Relaxed structures: amorphous Si27Te73 oxide

A learned potential made each cell by melting and quenching, and DFT then relaxed it at 0 K.

A cell of the glass, with its volume free (O66Si9Te24), relaxed in r2SCAN+rVV10:
99
Lattice="11.4874 0 0 0 11.4874 0 0 0 11.4874" pbc="T T T"
O 10.221 4.765 0.234
O 10.663 7.269 0.182
Te 7.06 1.505 0.331
O 7.963 7.254 0.517
O 1.327 5.509 0.604
O 9.431 9.532 0.632
O 5.433 8.513 0.962
O 8.493 0.507 1.147
Te 10.255 3.052 1.118
Te 0.977 10.888 1.347
Te 11.303 5.958 1.598
O 1.131 1.26 1.739
O 8.449 3.308 1.712
Si 8.745 10.493 1.73
O 3.507 3.331 1.923
Te 3.274 1.239 2.143
O 1.373 7.816 2.082
O 7.379 9.806 2.166
O 11.33 3.929 2.339
O 3.822 6.085 2.254
Si 6.085 8.884 2.434
O 2.591 10.798 2.466
O 5.966 4.367 2.559
O 5.148 0.884 2.942
O 9.822 10.72 2.927
O 6.448 7.443 3.078
Te 4.183 4.523 3.207
Te 2.649 7.557 3.378
Te 7.527 3.431 3.548
O 10.138 7.934 3.489
O 5.206 9.786 3.482
O 8.264 5.237 3.557
O 2.789 1.758 3.94
O 9.426 2.774 4.129
O 1.921 5.906 4.103
Si 5.565 11.286 4.075
Te 10.454 9.518 4.319
O 7.156 11.377 4.422
Te 7.701 6.847 4.476
O 0.228 1.277 4.643
O 1.554 8.534 4.802
O 0.254 3.944 4.95
Si 1.8 1.133 5.073
O 8.781 9.411 5.269
O 2.151 11.078 5.278
O 6.15 6.225 5.393
O 4.823 0.198 5.483
O 6.898 3.729 5.46
O 9.532 0.455 5.611
Te 10.439 2.325 5.606
Te 0.932 5.392 5.866
Si 2.164 9.589 5.892
Te 8.005 11.01 6.173
O 3.649 9.103 6.313
O 2.61 4.566 6.373
O 8.542 5.847 6.351
O 1.94 1.988 6.46
Si 5.214 1.172 6.715
O 6.812 1.478 6.696
O 4.434 2.608 6.696
Te 6.968 4.96 6.87
O 6.371 8.922 7.048
Si 2.933 3.12 7.074
O 1.072 9.667 7.077
O 11.285 4.474 7.416
O 10.929 7.714 7.719
Te 4.793 8.239 7.661
O 9.484 9.931 7.809
O 8.264 3.628 7.916
O 5.014 0.413 8.133
Te 9.071 7.854 8.116
O 8.829 0.956 8.305
Si 0.619 8.746 8.311
O 11.357 0.606 8.685
Te 7.414 2.108 8.705
O 2.768 3.299 8.668
O 1.866 7.832 8.76
O 2.521 0.103 8.879
O 4.283 9.434 9.018
O 9.369 6.073 9.082
Te 10.663 4.7 9.169
Te 9.96 10.937 9.429
O 0.771 5.655 9.543
O 0.001 9.609 9.539
O 5.47 4.056 9.735
O 6.255 7.563 9.77
Te 4.253 11.285 9.763
O 9.04 8.501 9.902
Te 1.219 0.944 10.072
Te 3.794 3.666 10.327
O 3.465 6.085 10.257
O 4.11 1.754 10.524
O 6.663 0.224 10.552
O 8.263 2.412 10.628
Te 1.859 6.915 10.592
O 11.245 0.264 11.215
O 2.134 11.069 11.282
Te 6.107 6.925 11.454
Si 9.274 8.053 11.455

A cell of the glass, with its volume free (O66Si9Te24), relaxed in r2SCAN+rVV10:
99
Lattice="11.4751 0 0 0 11.4751 0 0 0 11.4751" pbc="T T T"
O 0.047 3.974 0.101
O 5.205 1.58 0.266
O 3.1 3.35 0.283
O 9.951 10.898 0.368
O 2.46 9.566 0.549
O 3.524 7.173 0.643
Te 7.86 5.051 0.713
Si 3.883 8.729 0.744
O 7.033 7.386 0.892
Te 8.39 8.623 0.983
Te 9.159 0.923 1.258
O 6.46 4.109 1.424
Te 4.377 2.701 1.568
O 1.581 5.416 1.689
O 9.78 7.607 1.838
O 2.849 1.466 2.032
Te 0.183 3.679 2.034
O 10.357 2.032 2.195
O 4.376 9.007 2.296
O 10.339 4.787 2.631
O 4.088 4.939 2.68
Te 2.818 6.373 2.723
Te 0.452 9.633 2.745
O 9.269 11.089 2.787
O 4.779 0.192 3.118
Te 5.704 10.078 3.115
O 0.886 7.897 3.16
O 2.13 10.332 3.273
O 7.841 6.021 3.429
O 8.171 8.764 3.367
O 0.827 1.119 3.723
Te 2.778 0.696 3.794
Te 9.216 7.218 3.807
Te 5.903 5.113 4.115
O 5.285 6.938 4.141
O 3.138 2.686 4.34
O 1.912 5.698 4.445
O 10.985 9.863 4.422
O 7.364 0.448 4.49
Te 9.046 10.728 4.62
O 8.304 2.946 4.654
O 5.209 9.458 4.843
O 5.734 2.583 4.907
Si 11.449 1.501 5.046
O 11.155 3.092 5.076
Si 7.167 1.9 5.207
O 10.015 0.782 5.256
Te 9.608 4.2 5.379
Si 4.789 7.934 5.356
O 4.41 4.856 5.489
O 3.203 7.931 5.612
Te 1.375 6.965 5.723
O 6.946 5.3 5.846
O 8.707 7.955 5.773
Te 3.935 3.1 5.989
O 0.953 1 6.293
O 11.426 5.579 6.263
O 2.09 3.626 6.53
O 5.677 7.53 6.644
Te 1.387 10.635 6.594
O 7.306 1.64 6.842
O 9.376 3.668 7.137
Si 6.511 6.226 7.107
O 3.088 11.151 7.34
O 2.1 6.208 7.384
Te 9.101 8.026 7.615
Te 1.056 4.605 7.746
O 7.883 6.592 7.942
O 0.26 10.435 8.018
O 7.974 9.385 8.12
Te 7.483 2.963 8.207
O 5.683 5.362 8.217
O 5.16 9.835 8.482
Si 3.777 10.655 8.745
O 11.447 1.86 9.074
O 8.751 2.039 9.207
O 5.994 2.245 9.245
O 2.53 4.215 9.162
O 11.168 6.236 9.417
O 2.695 9.652 9.415
O 4.087 0.485 9.633
O 5.539 7.479 9.677
Te 10.787 0.196 9.806
Si 5.773 5.902 9.772
Te 6.346 9.315 9.898
Te 10.242 3.273 10.108
Si 5.511 1.038 10.224
O 6.602 11.318 10.288
O 7.175 5.339 10.387
O 0.455 8.729 10.447
O 4.648 5.099 10.625
Si 1.655 9.803 10.642
O 0.983 11.289 10.653
Te 2.784 5.025 10.843
O 9.368 7.885 10.788
Te 11.111 7.086 11.031
O 10.337 1.623 11.145
O 4.957 9.497 11.275
O 8.743 3.485 11.441

A cell of the glass, with its volume free (O66Si9Te24), relaxed in r2SCAN+rVV10:
99
Lattice="11.5406 0 0 0 11.5406 0 0 0 11.5406" pbc="T T T"
O 10.83 3.938 0.09
Si 1.432 9.069 0.177
Te 1.071 3.542 0.477
O 0.093 9.907 0.54
Te 4.352 5.654 0.777
O 3.503 1.999 1.114
O 7.433 8.348 1.161
O 9.257 10.993 1.209
O 1.748 8.091 1.408
O 1.634 5.357 1.469
Si 10.657 10.412 1.742
O 5.496 4.066 1.81
O 9.357 2.121 2.021
O 4.899 8.728 1.971
O 0.616 2.723 2.15
Si 1.473 6.733 2.274
O 11.502 0.144 2.373
Te 7.922 0.52 2.376
O 4.182 11.199 2.483
O 11.491 6.832 2.808
O 10.399 9.219 2.818
Te 3.026 1.169 2.861
Te 6.56 8.534 2.924
O 7.244 10.25 3.229
Te 10.759 1.659 3.28
Te 3.582 9.485 3.286
O 6.934 2.047 3.433
O 7.696 4.774 3.405
O 2.611 6.85 3.435
Te 6.054 3.734 3.583
O 9.012 7.032 3.579
Si 10.447 7.777 3.551
O 9.174 0.435 3.822
O 4.179 2.136 3.927
O 5.068 5.974 4.401
Si 8.433 5.766 4.465
O 4.994 9.243 4.486
O 2.808 11.237 4.533
Te 2.644 5.407 4.938
O 11.472 11.236 5.034
O 9.696 4.99 5.143
O 10.77 8.067 5.145
O 0.953 6.197 5.294
O 1.831 9.087 5.393
Te 5.523 0.611 5.594
O 7.448 6.384 5.59
O 1.504 1.677 5.667
Te 9.822 10.345 6.026
Te 1.58 11.25 6.002
O 6.036 2.441 6.116
Te 5.511 6.583 6.101
O 3.395 6.527 6.263
Te 0.756 7.879 6.324
O 7.138 11.472 6.434
O 11.12 3.246 6.531
O 2.147 4.108 6.529
Si 10.073 4.486 6.646
Si 1.156 2.857 6.751
O 9.711 0.464 6.961
O 4.325 0.732 7.014
O 5.564 4.919 7.089
O 11.345 9.733 7.058
O 8.66 4.222 7.394
Te 4.846 3.118 7.529
O 10.862 5.635 7.484
O 8.877 9.547 7.675
Te 8.022 0.902 7.965
O 1.403 2.227 8.241
O 10.567 7.776 8.767
O 3.103 8.858 8.801
O 6.034 2.893 8.914
O 6.469 0.04 8.962
Si 10.793 6.207 9.007
Te 10.02 9.594 9.213
O 9.29 2.851 9.336
Te 8.111 4.392 9.342
O 2.083 11.435 9.297
Te 2.267 7.032 9.443
O 8.892 0.005 9.48
Si 1.926 1.514 9.6
O 9.504 5.631 9.778
O 0.657 5.842 9.755
Te 3.646 10.371 9.777
O 3.477 2.027 9.89
O 1.105 8.279 10.347
O 5.851 8.948 10.381
O 8.739 9.016 10.454
O 0.927 1.797 10.828
Te 7.016 11.246 10.762
Te 7.14 7.733 10.896
O 3.313 6.851 10.97
O 3.921 4.269 11.139
O 5.171 0.311 11.267
O 7.551 1.481 11.292
Te 4.809 2.335 11.279
Te 9.462 2.412 11.268
O 8.254 3.879 11.349
O 5.944 6.163 11.48
O 2.768 9.988 11.463
